Relaxed structures: LaSb2As3

One point defect at a time was put into LaSb2As3: As vacancy (next to 3 La and 3 Sb); Sb vacancy; H interstitial. The perfect cell has 24 atoms. Its lattice was held, and the atoms relaxed.

LaSb2As3 (P-6m2), relaxed in PBE (VASP):
{"group": "P-6m2", "cell": {"a": 4.169, "c": 10.708}, "sites": [["As", "1e", "2/3", "1/3", 0], ["As", "2g", 0, 0, 0.3195], ["La", "1d", "1/3", "2/3", 0.5], ["Sb", "2h", "1/3", "2/3", 0.1645]]}

A neutral As vacancy (next to 3 La and 3 Sb) in LaSb2As3 (P-6m2), 24-atom cell, relaxed in PBE (VASP):
{"group": "P3m1", "cell": {"a": 8.337, "c": 10.708}, "sites": [["As", "1a", 0, 0, 0.3268], ["As", "1b", "1/3", "2/3", 0.9613], ["As", "3d", 0.0095, 0.5048, 0.3202], ["As", "3d", 0.3381, 0.169, 0.9901], ["As", "3d", 0.5021, 0.0041, 0.6756], ["La", "1c", "2/3", "1/3", 0.5017], ["La", "3d", 0.1695, 0.339, 0.513], ["Sb", "1c", "2/3", "1/3", 0.1603], ["Sb", "1c", "2/3", "1/3", 0.8352], ["Sb", "3d", 0.1627, 0.3253, 0.8351], ["Sb", "3d", 0.1653, 0.3307, 0.1777]]}

A neutral Sb vacancy in LaSb2As3 (P-6m2), 24-atom cell, relaxed in PBE (VASP):
{"group": "P3m1", "cell": {"a": 8.337, "c": 10.708}, "sites": [["As", "1b", "1/3", "2/3", 0.3182], ["As", "1b", "1/3", "2/3", 0.6751], ["As", "1c", "2/3", "1/3", 0.9791], ["As", "3d", 0.1693, 0.3387, 0.981], ["As", "3d", 0.3174, 0.1587, 0.6739], ["As", "3d", 0.3424, 0.1712, 0.3182], ["La", "1a", 0, 0, 0.4852], ["La", "3d", 0.5041, 0.0082, 0.5166], ["Sb", "1a", 0, 0, 0.8482], ["Sb", "3d", 0.0107, 0.5053, 0.84], ["Sb", "3d", 0.5059, 0.0117, 0.1804]]}

A neutral H interstitial in LaSb2As3 (P-6m2), 24-atom cell, relaxed in PBE (VASP):
{"group": "P3m1", "cell": {"a": 8.337, "c": 10.708}, "sites": [["As", "1b", "1/3", "2/3", 0.3153], ["As", "1b", "1/3", "2/3", 0.6774], ["As", "1c", "2/3", "1/3", 0.996], ["As", "3d", 0.1686, 0.3371, 0.9959], ["As", "3d", 0.327, 0.1635, 0.6802], ["As", "3d", 0.3272, 0.1636, 0.3122], ["H", "1c", "2/3", "1/3", 0.4962], ["La", "1a", 0, 0, 0.4969], ["La", "3d", 0.5051, 0.0102, 0.4968], ["Sb", "1a", 0, 0, 0.1611], ["Sb", "1a", 0, 0, 0.8322], ["Sb", "3d", 0.0021, 0.501, 0.1602], ["Sb", "3d", 0.0021, 0.501, 0.8329]]}
